Relaxed structures: R3m KBrO3(11-20) on P42/mnm TiO2(100)

3 cells of KBrO3(11-20) on 6 of TiO2(100), with [2-201] along [01-2]; the film is strained by +2.5% and −2.7% in the plane and +0.4% along its normal. The learned potential PET-MAD placed the film on the substrate, for up to three pairs of terminations. DFT then relaxed up to 6 Å on each side of the interface, with the rest of the substrate held and the rest of the film rigid, and the same atoms of each slab alone.

The interface (21 Br, 21 K, 159 O and 48 Ti atoms), relaxed in r2SCAN+rVV10:
249
Lattice="5.9148 4.5875 0 -5.9148 9.175 0 0 0 53.76" pbc="T T F"
O -0.002 1.715 7.306
O -2.959 6.302 7.306
O -0.002 6.302 7.306
O 2.956 6.302 7.306
O -2.959 10.89 7.306
O -0.002 10.89 7.306
Ti 1.475 2.211 8.281
Ti -1.482 6.798 8.281
Ti 1.475 6.798 8.281
Ti 4.433 6.798 8.281
Ti -1.482 11.386 8.281
Ti 1.475 11.386 8.281
O 0.003 3.413 9.063
O 2.96 3.413 9.063
O -2.955 8 9.063
O 0.003 8 9.063
O 2.96 8 9.063
O 0.003 12.588 9.063
O -1.478 5.592 9.65
O 1.48 5.592 9.65
O 4.437 5.592 9.65
O -4.435 10.18 9.65
O -1.478 10.18 9.65
O 1.48 10.18 9.65
Ti -0.01 4.555 10.523
Ti 2.948 4.555 10.523
Ti -2.967 9.142 10.523
Ti -0.01 9.142 10.523
Ti 2.948 9.142 10.523
Ti -0.01 13.73 10.523
O -1.479 3.74 11.418
O 1.478 3.74 11.418
O 4.436 3.74 11.418
O -4.437 8.327 11.418
O -1.479 8.327 11.418
O 1.478 8.327 11.418
O 0.001 1.45 11.932
O -2.957 6.037 11.932
O 0 6.037 11.932
O 2.958 6.037 11.932
O -2.957 10.625 11.932
O 0 10.625 11.932
Ti -1.479 2.294 12.837
Ti 1.479 2.294 12.837
Ti -4.436 6.881 12.837
Ti -1.479 6.881 12.837
Ti 1.479 6.881 12.837
Ti -1.479 11.469 12.837
O 0 3.192 13.734
O 2.957 3.192 13.734
O -2.957 7.779 13.734
O 0 7.779 13.734
O 2.957 7.779 13.734
O 0 12.367 13.734
O -1.479 5.485 14.232
O 1.479 5.485 14.232
O 4.436 5.485 14.232
O -4.436 10.073 14.232
O -1.479 10.073 14.232
O 1.479 10.073 14.232
Ti 0 0 15.13
Ti -2.957 4.588 15.13
Ti 0 4.588 15.13
Ti 2.957 4.587 15.13
Ti -2.957 9.175 15.13
Ti 0 9.175 15.13
O -1.479 3.689 16.028
O 1.479 3.689 16.028
O 4.436 3.689 16.028
O -4.436 8.277 16.028
O -1.479 8.277 16.028
O 1.479 8.277 16.028
O 0 1.396 16.526
O -2.957 5.983 16.526
O 0 5.983 16.526
O 2.957 5.983 16.526
O -2.957 10.571 16.526
O 0 10.571 16.526
Ti -1.479 2.294 17.424
Ti 1.479 2.294 17.424
Ti -4.436 6.881 17.424
Ti -1.479 6.881 17.424
Ti 1.479 6.881 17.424
Ti -1.479 11.469 17.424
O 0 3.192 18.322
O 2.957 3.192 18.322
O -2.957 7.779 18.322
O 0 7.779 18.322
O 2.957 7.779 18.322
O 0 12.367 18.322
O -1.479 5.485 18.82
O 1.479 5.485 18.82
O 4.436 5.485 18.82
O -4.436 10.073 18.82
O -1.479 10.073 18.82
O 1.479 10.073 18.82
Ti 0 0 19.718
Ti -2.957 4.588 19.718
Ti 0 4.588 19.718
Ti 2.957 4.587 19.718
Ti -2.957 9.175 19.718
Ti 0 9.175 19.718
O -1.481 3.727 20.634
O 1.476 3.721 20.64
O 4.426 3.72 20.605
O -4.433 8.318 20.59
O -1.47 8.325 20.621
O 1.482 8.316 20.632
O 0.002 6.023 21.114
O 2.978 6.021 21.124
O -2.952 6.058 21.083
O -0.014 10.624 21.097
O 0.01 1.407 21.181
O -2.984 10.593 21.16
Ti 1.496 6.802 22.001
Ti -1.5 6.861 21.981
Ti -1.489 11.445 22.016
Ti 1.453 11.478 21.995
Ti -1.445 2.245 22.085
Ti 1.475 2.294 22.086
O -0.006 12.485 22.828
O -0.027 3.271 22.938
O 2.953 3.263 22.914
O 0.03 7.811 22.922
O -2.926 7.901 22.88
O 2.938 7.819 22.955
O 1.482 10.212 23.325
O -1.531 5.638 23.401
O 1.513 5.577 23.426
O 4.401 5.591 23.495
O -1.428 10.233 23.459
O -4.414 10.24 23.582
Ti 0.01 9.082 24.209
Ti 2.965 9.149 24.196
Ti 2.95 4.484 24.339
Ti -0.004 4.59 24.343
Ti -2.955 9.085 24.304
Ti 0.025 13.639 24.312
O -4.433 8.207 25.07
O 4.448 3.66 25.154
O 1.426 3.839 25.218
O -1.517 4.06 25.294
O -1.424 8.597 25.261
O 1.499 8.937 25.358
O 0.148 6.349 25.592
O -0.186 1.246 26.002
O 3.097 5.698 26.266
O -3.202 9.984 26.591
Br 4.534 5.215 27.012
Br -0.051 6.091 27.235
Br -3.473 8.544 27.429
K -0.485 10.408 27.445
O -1.664 6.217 27.55
K 1.364 2.772 27.573
K 3.024 8.387 27.551
O -5.056 8.56 27.944
O 0.592 7.4 28.039
O 4.59 6.231 28.33
O -2.645 8.871 28.834
O 1.772 10.438 29.229
O 3.82 2.963 29.251
O -0.004 4.368 29.295
K -1.568 6.976 30.391
O 1.705 2.027 30.485
Br -0.58 3.372 30.494
O -2.232 3.577 30.475
Br 1.336 9.475 30.508
Br -2.549 11.066 30.454
K 2.468 5.483 30.551
K -5.41 8.53 30.578
O -0.313 9.632 30.581
O -0.086 4.2 31.842
O 1.886 10.317 31.842
O -2.058 11.846 31.842
O 4.843 5.734 32.174
O 0.9 7.263 32.174
O -3.043 8.792 32.174
K 1.405 2.396 33.49
Br 4.35 4.819 33.488
O 2.704 5.007 33.489
Br 0.407 6.349 33.488
O -1.239 6.536 33.489
Br -3.537 7.878 33.488
O -5.182 8.065 33.489
K 3.377 8.513 33.49
K -0.566 10.042 33.49
O 4.843 5.73 34.806
O 0.9 7.259 34.806
O -3.043 8.788 34.806
O -0.086 4.205 35.138
O 1.886 10.321 35.138
O -2.057 11.85 35.138
O 1.718 1.949 36.453
Br -0.579 3.29 36.452
O -2.225 3.478 36.453
K 2.391 5.455 36.453
K -1.552 6.984 36.453
Br 1.392 9.407 36.452
O -0.253 9.595 36.453
Br -2.551 10.936 36.452
K 0.419 13.101 36.453
O -0.086 4.2 37.769
O 1.886 10.317 37.769
O -2.058 11.846 37.769
O 4.843 5.734 38.101
O 0.9 7.263 38.101
O -3.043 8.792 38.101
K 1.405 2.396 39.417
Br 4.35 4.819 39.415
O 2.704 5.007 39.416
Br 0.407 6.349 39.415
O -1.239 6.536 39.416
Br -3.537 7.878 39.415
O -5.182 8.065 39.416
K 3.377 8.513 39.417
K -0.566 10.042 39.417
O 4.843 5.73 40.733
O 0.9 7.259 40.733
O -3.043 8.788 40.733
O -0.086 4.205 41.065
O 1.886 10.321 41.065
O -2.057 11.85 41.065
O 1.697 1.996 42.391
Br -0.592 3.329 42.388
O -2.246 3.525 42.391
K 2.43 5.461 42.435
K -1.514 6.99 42.435
K -5.457 8.519 42.435
Br 1.38 9.445 42.388
O -0.275 9.641 42.391
Br -2.564 10.975 42.388
O -0.103 4.264 43.683
O 1.868 10.381 43.683
O -2.075 11.91 43.683
O 4.879 5.645 44.01
O 0.936 7.174 44.01
O -3.007 8.704 44.01
K 1.423 2.624 45.256
K -2.521 4.153 45.256
K -0.549 10.27 45.256
O 2.755 5.107 45.467
O -1.188 6.637 45.467
O -5.131 8.166 45.467
Br 4.411 5.235 45.556
Br 0.468 6.764 45.556
Br -3.476 8.293 45.556
O -1.192 2.04 46.407
O 0.78 8.157 46.407
O -3.163 9.686 46.407

The strained slab of R3m KBrO3(11-20) alone (21 Br, 21 K and 63 O atoms), relaxed in r2SCAN+rVV10:
105
Lattice="5.9148 4.5875 0 -5.9148 9.175 0 0 0 33.6" pbc="T T F"
O -1.154 1.978 6.871
O 0.819 8.095 6.871
O -3.126 9.623 6.871
Br 4.403 5.203 7.743
Br 0.461 6.733 7.743
Br -3.484 8.261 7.744
O 2.744 5.126 7.818
O -1.198 6.657 7.819
O -5.142 8.184 7.819
K 1.442 2.59 8.015
K -2.5 4.12 8.015
K -0.529 10.235 8.015
O 4.872 5.634 9.282
O 0.93 7.164 9.282
O -3.014 8.693 9.282
O -0.096 4.233 9.572
O 1.876 10.349 9.572
O -2.068 11.879 9.572
K 2.43 5.429 10.846
K -1.512 6.959 10.846
K -5.456 8.488 10.846
O 1.698 1.987 10.861
Br -0.594 3.306 10.869
O -2.245 3.516 10.861
Br 1.378 9.422 10.869
O -0.273 9.633 10.861
Br -2.565 10.951 10.869
O -0.084 4.183 12.19
O 1.888 10.299 12.19
O -2.055 11.828 12.19
O 4.845 5.716 12.522
O 0.902 7.245 12.522
O -3.041 8.774 12.522
K 1.407 2.378 13.837
Br 4.352 4.802 13.836
O 2.706 4.989 13.837
Br 0.409 6.331 13.836
O -1.237 6.518 13.837
Br -3.535 7.86 13.836
O -5.18 8.047 13.837
K 3.379 8.495 13.837
K -0.564 10.024 13.837
O 4.845 5.712 15.154
O 0.902 7.241 15.154
O -3.041 8.77 15.154
O -0.084 4.187 15.486
O 1.888 10.303 15.486
O -2.055 11.832 15.486
O 1.72 1.931 16.801
Br -0.577 3.272 16.8
O -2.223 3.46 16.801
K 2.393 5.437 16.801
K -1.55 6.966 16.801
Br 1.394 9.389 16.8
O -0.251 9.577 16.801
Br -2.549 10.918 16.8
K 0.421 13.083 16.801
O -0.084 4.183 18.117
O 1.888 10.299 18.117
O -2.055 11.828 18.117
O 4.845 5.716 18.449
O 0.902 7.245 18.449
O -3.041 8.774 18.449
K 1.407 2.378 19.765
Br 4.352 4.802 19.763
O 2.706 4.989 19.764
Br 0.409 6.331 19.763
O -1.237 6.518 19.764
Br -3.535 7.86 19.763
O -5.18 8.047 19.764
K 3.379 8.495 19.765
K -0.564 10.024 19.765
O 4.845 5.712 21.081
O 0.902 7.241 21.081
O -3.041 8.77 21.081
O -0.084 4.187 21.413
O 1.888 10.303 21.413
O -2.055 11.832 21.413
O 1.699 1.978 22.738
Br -0.59 3.311 22.736
O -2.244 3.507 22.738
Br 1.382 9.428 22.736
O -0.272 9.623 22.738
Br -2.562 10.957 22.736
K 2.432 5.443 22.783
K -1.512 6.972 22.783
K -5.455 8.502 22.783
O -0.101 4.246 24.03
O 1.87 10.363 24.03
O -2.073 11.892 24.03
O 4.881 5.627 24.358
O 0.938 7.156 24.358
O -3.005 8.686 24.358
K 1.425 2.606 25.604
K -2.519 4.135 25.604
K -0.547 10.252 25.604
O 2.757 5.09 25.815
O -1.186 6.619 25.815
O -5.129 8.148 25.815
Br 4.413 5.217 25.904
Br 0.47 6.746 25.904
Br -3.474 8.275 25.904
O -1.19 2.022 26.755
O 0.782 8.139 26.755
O -3.161 9.668 26.755
